Relaxed crystal structures

Cu2ZnSnTe2S2 (C2), relaxed in HSE06:
{"group": "C2", "cell": {"a": 12.924, "b": 5.779, "c": 5.781, "beta": 116.07}, "sites": [["Cu", "4c", 0.2501, 0, 0.3039], ["Zn", "2a", 0, 0.5347, 0], ["Sn", "2b", 0, 0.9745, 0.5], ["Te", "4c", 0.1393, 0.258, 0.8961], ["S", "4c", 0.1266, 0.7448, 0.3713]]}

Zn2SeS (I-42d), relaxed in HSE06:
{"group": "I-42d", "cell": {"a": 5.563, "c": 11.113}, "sites": [["Se", "4a", 0, 0, 0], ["S", "4b", 0, 0, 0.5], ["Zn", "8d", 0.2662, 0.25, 0.125]]}
